Relaxed surfaces of ScNb2Si2 (P4/mbm)

Miller indices refer to the conventional cell with roughly a = 6.9 Å, c = 3.4 Å. A slab's termination, or an adsorbate's site, needn't be the most stable one. Unless it was free, the lattice is the bulk crystal's, which may come from another functional.

A (211) slab (40 Nb, 20 Sc and 40 Si atoms), relaxed in r2SCAN:
100
Lattice="9.764 0 0 -4.8729 14.6339 0 0 0 26.4057" pbc="T T F"
Sc 0.201 0.115 7.544
Si 6.74 6.698 8.217
Si -0.629 14.041 8.207
Si 3.017 3.026 8.294
Si 5.473 10.377 8.28
Nb -0.456 6.366 8.411
Nb 1.967 13.673 8.401
Sc 7.323 4.079 8.532
Sc 0.024 11.39 8.529
Nb 4.487 5.216 8.685
Si 4.245 12.397 8.709
Nb -2.853 12.575 8.698
Si 7.892 1.417 8.754
Nb 0.343 2.857 8.825
Si 1.844 5.047 8.797
Si 0.564 8.741 8.756
Nb 2.786 10.172 8.752
Nb 5.241 1.763 9.096
Nb -2.089 9.071 9.059
Sc 2.443 0.823 9.683
Sc 4.895 8.14 9.664
Nb 2.031 7.164 10.431
Nb 4.503 14.472 10.495
Si 5.537 3.866 10.622
Si -0.593 7.561 10.646
Si -1.801 11.187 10.6
Si 6.746 0.23 10.65
Nb 2.87 3.664 10.935
Sc 0.02 4.88 10.907
Nb 6.953 6.119 10.884
Nb 5.287 11 10.921
Sc 2.466 12.205 10.901
Nb -0.363 13.445 10.882
Si 0.657 2.234 11.245
Si 4.287 5.917 11.167
Si 3.089 9.554 11.183
Si -3.019 13.23 11.204
Nb 7.738 2.584 11.278
Nb 0.413 9.916 11.268
Sc -2.442 8.952 12.05
Sc 4.886 1.635 12.077
Nb 2.063 0.659 12.833
Nb 4.507 7.976 12.792
Si 9.167 1.014 12.914
Si 7.942 4.675 12.912
Si 1.847 8.333 12.88
Si 0.624 11.999 12.905
Nb 5.283 4.473 13.208
Sc 2.455 5.694 13.203
Nb -0.374 6.915 13.197
Nb -2.028 11.784 13.198
Sc 4.9 13.011 13.203
Nb 2.064 14.238 13.208
Si 3.062 3.055 13.526
Si 6.731 6.714 13.494
Si 5.506 10.375 13.492
Si -0.588 14.023 13.501
Nb 0.402 3.412 13.614
Nb 2.847 10.729 13.573
Sc 0.023 9.753 14.329
Sc 7.351 2.436 14.356
Nb 4.496 1.472 15.138
Nb -2.828 8.804 15.128
Si 1.821 1.834 15.223
Si 0.622 5.472 15.239
Si 4.252 9.155 15.16
Si 3.055 12.793 15.201
Nb 9.386 0.388 15.485
Nb 7.721 5.27 15.521
Sc 4.889 6.509 15.499
Nb 2.039 7.724 15.471
Nb 0.399 12.577 15.524
Sc -2.43 13.817 15.505
Si 6.711 0.201 15.805
Si 5.502 3.828 15.76
Si -0.628 7.522 15.784
Si -1.837 11.159 15.755
Nb 5.297 11.551 15.911
Nb 2.878 4.224 15.975
Sc 0.014 3.249 16.741
Sc 2.467 10.566 16.723
Nb 6.998 2.317 17.346
Nb -0.332 9.625 17.309
Si 3.065 6.342 17.608
Nb 4.566 8.531 17.58
Nb 2.123 1.217 17.654
Si 4.346 2.648 17.65
Nb 0.422 6.173 17.721
Si -2.983 9.972 17.652
Nb 2.889 13.447 17.708
Si -4.209 13.626 17.697
Sc -2.414 7.309 17.873
Sc 0.012 14.632 17.877
Nb 5.365 5.022 17.994
Nb -1.93 12.349 18.005
Si 9.2 1.012 18.126
Si 1.892 8.363 18.111
Si 7.933 4.691 18.189
Si 0.665 11.981 18.199
Sc 4.708 11.274 18.862

A (211) slab (20 Nb, 10 Sc and 20 Si atoms), relaxed in r2SCAN with the first 17 atoms held:
50
Lattice="7.7148 0 0 -3.0951 9.2604 0 0 0 25.644" pbc="T T F"
Sc 3.072 6.184 11.291
Nb 4.888 3.801 12.052
Si 5.388 1.17 12.151
Si -0.79 8.112 12.154
Sc -0.011 2.584 12.441
Nb 4.34 8.765 12.425
Nb 0.257 5.664 12.457
Si 2.304 3.998 12.731
Si 5.387 6.317 12.728
Nb 2.804 1.368 12.83
Sc 1.525 8.245 13.592
Nb 3.34 5.862 14.353
Si 0.757 0.912 14.455
Si 3.841 3.231 14.452
Nb 5.887 1.566 14.726
Sc 6.156 4.645 14.742
Nb -1.291 7.725 14.758
Si 2.316 3.958 7.53
Si 5.4 6.332 7.46
Nb -2.819 8.87 7.654
Sc -0.02 7.747 7.789
Nb -0.213 4.654 7.933
Nb 3.364 1.497 8.003
Si 2.321 9.091 8.006
Si 0.801 2.19 8.051
Nb 2.839 6.462 8.308
Sc 4.61 4.126 8.919
Nb 6.444 1.721 9.686
Si 0.749 6.085 9.856
Si 3.805 8.365 9.883
Nb -1.839 6.717 10.126
Sc 1.527 0.525 10.155
Nb 1.783 3.614 10.167
Si 3.845 1.966 10.439
Si -0.804 4.259 10.42
Nb 1.256 8.578 10.522
Si 0.777 6.049 15.008
Si 3.839 8.362 15.037
Nb 1.242 3.431 15.156
Sc 3.065 1.061 15.973
Nb 1.746 7.958 16.566
Si -0.809 3 16.944
Nb 4.346 3.709 16.859
Si 2.271 5.341 16.893
Nb 0.192 0.532 16.958
Sc 4.619 6.73 17.123
Nb -0.326 5.583 17.259
Si 5.346 1.207 17.368
Si -0.788 8.167 17.445
Sc 1.681 2.97 18.105

A (100) slab (16 Nb, 8 Sc and 16 Si atoms), relaxed in r2SCAN:
40
Lattice="3.4553 0 0 0 13.7955 0 0 0 28.6955" pbc="T T F"
Sc 0 0.157 7.517
Si 0 11.184 8.319
Si 0 4.206 8.353
Nb 1.728 2.279 8.75
Nb 1.728 9.315 8.762
Nb 1.728 5.724 9.691
Nb 1.728 12.632 9.728
Si 0 7.75 9.926
Si 0 0.852 10.08
Sc 0 3.449 10.95
Sc 0 10.341 10.926
Si 0 6.067 11.711
Si 0 12.933 11.781
Nb 1.728 8.063 12.029
Nb 1.728 1.155 12.085
Nb 1.728 4.619 13.169
Nb 1.728 11.517 13.195
Si 0 2.584 13.507
Si 0 9.483 13.484
Sc 0 6.895 14.317
Sc 0 0.003 14.379
Si 0 4.314 15.189
Si 0 11.21 15.211
Nb 1.728 2.279 15.526
Nb 1.728 9.176 15.501
Nb 1.728 5.743 16.611
Nb 1.728 12.63 16.667
Si 0 7.76 16.914
Si 0 0.83 16.984
Sc 0 3.449 17.746
Sc 0 10.352 17.77
Si 0 6.046 18.615
Si 0 12.943 18.769
Nb 1.728 1.174 19.004
Nb 1.728 8.062 18.968
Nb 1.728 4.618 19.946
Nb 1.728 11.378 19.933
Si 0 2.692 20.342
Si 0 9.509 20.376
Sc 0 6.74 21.179

A (201) slab (20 Nb, 10 Sc and 20 Si atoms), relaxed in r2SCAN:
50
Lattice="6.8978 0 0 0 9.764 0 0 0 25.8808" pbc="T T F"
Si 4.307 3.043 7.426
Si 6.04 7.925 7.426
Nb 4.707 0.356 7.815
Nb 5.64 5.238 7.815
Sc 6.874 2.462 7.979
Sc 3.473 7.344 7.979
Si 2.584 1.809 8.524
Nb 2.306 4.467 8.544
Si 0.865 6.691 8.524
Nb 1.143 9.349 8.544
Si 6.063 0.663 9.914
Si 4.283 5.545 9.914
Nb 4.592 2.851 10.126
Nb 5.755 7.733 10.126
Sc 3.454 0.014 10.478
Sc 6.893 4.896 10.478
Nb 1.19 2.067 10.885
Nb 2.258 6.949 10.885
Si 2.583 4.298 11.126
Si 0.865 9.18 11.126
Si 6.043 3.066 12.331
Si 4.303 7.948 12.331
Nb 5.739 0.404 12.54
Nb 4.608 5.286 12.54
Sc 3.449 2.455 12.94
Sc 0 7.337 12.94
Nb 1.159 4.505 13.34
Nb 2.29 9.387 13.34
Si 0.854 1.843 13.55
Si 2.594 6.725 13.55
Si 4.314 0.612 14.754
Si 6.032 5.493 14.754
Nb 5.707 2.842 14.996
Nb 4.639 7.724 14.996
Sc 0.005 0.013 15.403
Sc 3.444 4.895 15.403
Nb 2.306 2.058 15.755
Nb 1.143 6.94 15.755
Si 0.835 4.246 15.967
Si 2.614 9.128 15.967
Nb 4.592 0.442 17.336
Nb 5.755 5.324 17.336
Si 4.314 3.1 17.357
Si 6.033 7.982 17.357
Sc 0.024 2.447 17.902
Sc 3.425 7.329 17.902
Nb 2.191 4.553 18.065
Nb 1.258 9.435 18.065
Si 2.591 1.866 18.455
Si 0.858 6.748 18.455

A (110) slab (12 Nb, 6 Sc and 12 Si atoms), relaxed in r2SCAN with the first 10 atoms held:
30
Lattice="3.4553 0 0 0 9.7549 0 0 0 28.7419" pbc="T T F"
Sc 0 0 12.327
Sc 0 4.877 12.327
Nb 1.728 2.439 13.118
Si 0 7.316 13.55
Si 0 1.223 14.766
Si 0 3.654 14.766
Nb 1.728 5.668 14.766
Nb 1.728 8.964 14.766
Si 0 7.316 15.982
Nb 1.728 2.439 16.414
Sc 0 5.008 7.447
Sc 0 9.624 7.447
Nb 1.728 7.316 8.388
Si 0 2.439 8.533
Nb 1.728 0.794 9.901
Nb 1.728 4.083 9.901
Si 0 6.085 9.911
Si 0 8.548 9.911
Si 0 2.439 11.057
Nb 1.728 7.316 11.545
Sc 0 4.879 17.202
Sc 0 9.753 17.202
Nb 1.728 7.316 17.995
Si 0 2.439 18.394
Nb 1.728 0.797 19.616
Nb 1.728 4.081 19.616
Si 0 6.07 19.67
Si 0 8.562 19.67
Si 0 2.439 20.756
Nb 1.728 7.316 21.025

A (221) slab (24 Nb, 12 Sc and 24 Si atoms), relaxed in r2SCAN with the first 25 atoms held:
60
Lattice="9.7549 0 0 4.8774 8.4584 0 0 0 26.2118" pbc="T T F"
Nb 12.194 4.701 10.792
Nb 0.79 0.016 11.438
Nb 4.087 0.016 11.438
Si 2.439 2.128 11.441
Si 7.316 6.362 11.435
Nb 7.316 3.789 12.084
Si 6.1 1.427 12.434
Si 8.532 1.427 12.434
Sc 4.877 5.656 12.434
Sc 9.755 5.656 12.434
Nb 12.194 7.524 12.784
Si 2.439 0.726 13.427
Nb 4.087 2.839 13.43
Nb 10.545 2.839 13.43
Si 12.194 4.951 13.433
Nb 7.316 6.612 14.076
Sc 4.877 0.021 14.427
Sc 9.755 0.021 14.427
Si 6.1 4.25 14.427
Si 8.532 4.25 14.427
Nb 7.316 1.888 14.777
Si 2.439 3.549 15.42
Nb 4.087 5.662 15.423
Nb 10.545 5.662 15.423
Si 12.194 7.774 15.426
Si 7.316 0.691 7.358
Si 7.316 4.828 7.54
Nb 5.781 2.802 7.658
Nb 8.851 2.802 7.658
Nb 12.194 6.573 8.229
Sc 0.008 0.008 8.345
Sc 4.869 0.008 8.345
Si 3.629 4.201 8.384
Si 11.004 4.201 8.384
Nb 2.439 1.866 8.934
Si 7.316 7.742 9.351
Nb 5.653 5.587 9.451
Nb 8.979 5.587 9.451
Si 7.316 3.529 9.553
Nb 7.316 0.966 10.092
Sc 4.856 2.814 10.44
Sc 9.776 2.814 10.44
Si 10.96 7.086 10.429
Si 13.428 7.086 10.429
Nb 2.439 0.963 16.053
Si 6.07 7.07 16.404
Si 8.562 7.07 16.404
Sc 4.884 2.881 16.501
Sc 9.749 2.881 16.501
Nb 7.316 4.757 16.686
Nb 5.628 0.063 17.351
Nb 9.005 0.063 17.351
Si 7.316 2.16 17.501
Si 12.194 6.46 17.597
Nb 2.439 3.871 17.891
Si 1.232 1.52 18.433
Si 3.646 1.52 18.433
Sc 4.974 5.583 18.419
Sc 9.659 5.583 18.419
Nb 7.316 7.69 18.552

A (210) slab (32 Nb, 16 Sc and 32 Si atoms), relaxed in r2SCAN:
80
Lattice="3.4553 0 0 0 30.8477 0 0 0 27.2391" pbc="T T F"
Sc 0 29.453 7.545
Si 0 7.229 7.937
Si 0 11.087 7.928
Si 0 22.732 7.899
Si 0 26.621 7.864
Nb 1.728 9.172 8.511
Nb 1.728 24.661 8.513
Sc 0 3.041 8.913
Sc 0 18.478 8.894
Nb 1.728 0.446 9.134
Nb 1.728 5.707 9.122
Nb 1.728 15.96 9.092
Nb 1.728 21.197 9.066
Nb 1.728 12.301 9.519
Nb 1.728 27.802 9.546
Si 0 14.271 10.033
Si 0 10.375 10.176
Si 0 25.864 10.15
Si 0 29.677 10.216
Sc 0 7.687 10.602
Sc 0 23.156 10.573
Si 0 4.961 10.922
Si 0 16.595 10.889
Si 0 20.418 10.859
Si 0 1.17 10.951
Nb 1.728 18.494 11.507
Nb 1.728 3.056 11.566
Sc 0 12.363 12.038
Nb 1.728 9.76 12.058
Nb 1.728 14.918 12.057
Nb 1.728 25.205 12.056
Sc 0 27.764 12.116
Nb 1.728 30.32 12.143
Nb 1.728 6.169 12.627
Nb 1.728 21.614 12.574
Si 0 19.675 13.178
Si 0 23.53 13.239
Si 0 4.23 13.252
Si 0 8.084 13.267
Sc 0 16.975 13.587
Sc 0 1.534 13.652
Si 0 10.425 13.972
Si 0 14.279 13.987
Si 0 25.826 14
Si 0 29.681 14.061
Nb 1.728 12.339 14.612
Nb 1.728 27.742 14.665
Nb 1.728 19.037 15.096
Sc 0 21.592 15.123
Nb 1.728 3.591 15.182
Sc 0 6.146 15.201
Nb 1.728 8.748 15.181
Nb 1.728 24.151 15.183
Nb 1.728 0.015 15.733
Nb 1.728 15.453 15.673
Si 0 13.548 16.318
Si 0 17.338 16.288
Si 0 1.914 16.35
Si 0 28.938 16.38
Sc 0 10.821 16.637
Sc 0 26.201 16.667
Si 0 19.679 17.023
Si 0 8.133 17.063
Si 0 23.492 17.089
Si 0 4.238 17.206
Nb 1.728 6.208 17.72
Nb 1.728 21.555 17.693
Nb 1.728 2.549 18.147
Nb 1.728 12.802 18.117
Nb 1.728 18.063 18.105
Nb 1.728 28.16 18.173
Sc 0 0.031 18.346
Sc 0 15.467 18.327
Nb 1.728 9.336 18.728
Nb 1.728 24.696 18.727
Si 0 7.422 19.311
Si 0 11.28 19.302
Si 0 26.625 19.34
Si 0 22.735 19.375
Sc 0 19.903 19.694

A (310) slab (20 Nb, 10 Sc and 20 Si atoms), relaxed in r2SCAN:
50
Lattice="3.4553 0 0 0 21.8126 0 0 0 24.7189" pbc="T T F"
Si 0 19.544 7.551
Nb 1.728 9.083 7.804
Nb 1.728 12.709 7.77
Sc 0 15.247 7.939
Si 0 1.561 7.994
Sc 0 4.315 8.01
Si 0 7.171 7.96
Si 0 10.916 8.438
Nb 1.728 21.364 8.42
Nb 1.728 17.872 8.492
Si 0 13.092 9.642
Nb 1.728 6.171 9.729
Nb 1.728 2.563 9.819
Si 0 0.549 10.186
Sc 0 8.761 10.185
Si 0 16.872 10.167
Sc 0 19.616 10.261
Nb 1.728 14.883 10.526
Nb 1.728 11.277 10.555
Si 0 4.356 10.706
Si 0 6.544 11.757
Nb 1.728 17.826 12.02
Nb 1.728 21.455 12.005
Sc 0 2.181 12.359
Si 0 10.365 12.368
Sc 0 13.088 12.359
Si 0 15.81 12.351
Nb 1.728 4.721 12.714
Nb 1.728 8.349 12.699
Si 0 19.631 12.962
Si 0 0.006 14.013
Nb 1.728 11.292 14.193
Nb 1.728 14.899 14.163
Si 0 3.814 14.533
Sc 0 6.559 14.458
Sc 0 17.414 14.534
Si 0 9.303 14.552
Nb 1.728 1.799 14.9
Nb 1.728 20.004 14.99
Si 0 13.083 15.077
Nb 1.728 8.303 16.227
Nb 1.728 4.811 16.299
Si 0 15.259 16.28
Sc 0 0.048 16.709
Si 0 2.801 16.725
Sc 0 10.928 16.78
Si 0 19.004 16.759
Nb 1.728 13.466 16.948
Nb 1.728 17.092 16.915
Si 0 6.631 17.168

A (111) slab (32 Nb, 16 Sc and 32 Si atoms), relaxed in r2SCAN:
80
Lattice="9.7549 0 0 0 11.9547 0 0 0 26.1779" pbc="T T F"
Si 1.278 10.178 7.474
Si 3.599 10.178 7.474
Nb 2.439 0.412 8.052
Si 2.439 3.11 8.08
Nb 7.316 6.224 8.1
Si 7.316 8.936 8.126
Sc 4.884 2.082 8.797
Sc 9.749 2.082 8.797
Sc 0.027 7.984 8.755
Sc 4.851 7.984 8.755
Nb 5.654 10.904 8.893
Nb 8.979 10.904 8.893
Nb 0.761 4.946 8.99
Nb 4.117 4.946 8.99
Si 7.316 1.014 9.423
Si 2.439 6.93 9.496
Nb 2.439 9.614 9.839
Nb 7.316 3.74 9.879
Si 1.206 0.033 10.272
Si 3.672 0.033 10.272
Si 6.075 6.033 10.306
Si 8.557 6.033 10.306
Nb 7.316 8.354 10.735
Nb 2.439 2.392 10.752
Si 2.439 5.013 11
Si 7.316 10.995 10.961
Nb 5.676 1.012 11.669
Nb 8.957 1.012 11.669
Sc 4.879 3.997 11.684
Sc 9.754 3.997 11.684
Nb 0.799 7.003 11.676
Nb 4.079 7.003 11.676
Sc 0.002 9.978 11.667
Sc 4.875 9.978 11.667
Si 7.316 3.002 12.38
Si 2.439 8.989 12.399
Nb 7.316 5.647 12.63
Nb 2.439 11.628 12.635
Si 1.214 1.994 13.088
Si 3.663 1.994 13.088
Si 6.092 7.993 13.09
Si 8.541 7.993 13.09
Nb 2.439 4.34 13.548
Nb 7.316 10.314 13.543
Si 7.316 0.998 13.778
Si 2.439 6.985 13.798
Sc 4.879 0.009 14.511
Sc 9.753 0.009 14.511
Nb 5.676 2.984 14.502
Nb 8.956 2.984 14.502
Sc 0.001 5.989 14.494
Sc 4.876 5.989 14.494
Nb 0.798 8.975 14.509
Nb 4.079 8.975 14.509
Si 7.316 4.974 15.178
Si 2.439 10.947 15.217
Nb 2.439 1.633 15.443
Nb 7.316 7.595 15.426
Si 1.197 3.954 15.872
Si 3.68 3.954 15.872
Si 6.083 9.954 15.906
Si 8.549 9.954 15.906
Nb 7.316 0.373 16.339
Nb 2.439 6.247 16.299
Si 7.316 3.057 16.682
Si 2.439 8.973 16.754
Nb 5.638 5.041 17.188
Nb 8.994 5.041 17.188
Nb 0.776 11.037 17.285
Nb 4.101 11.037 17.285
Sc 4.904 2.003 17.423
Sc 9.728 2.003 17.423
Sc 0.006 7.904 17.381
Sc 4.871 7.904 17.381
Si 2.439 1.05 18.052
Nb 2.439 3.762 18.078
Si 7.316 6.877 18.098
Nb 7.316 9.575 18.126
Si 6.156 11.763 18.704
Si 8.477 11.763 18.704
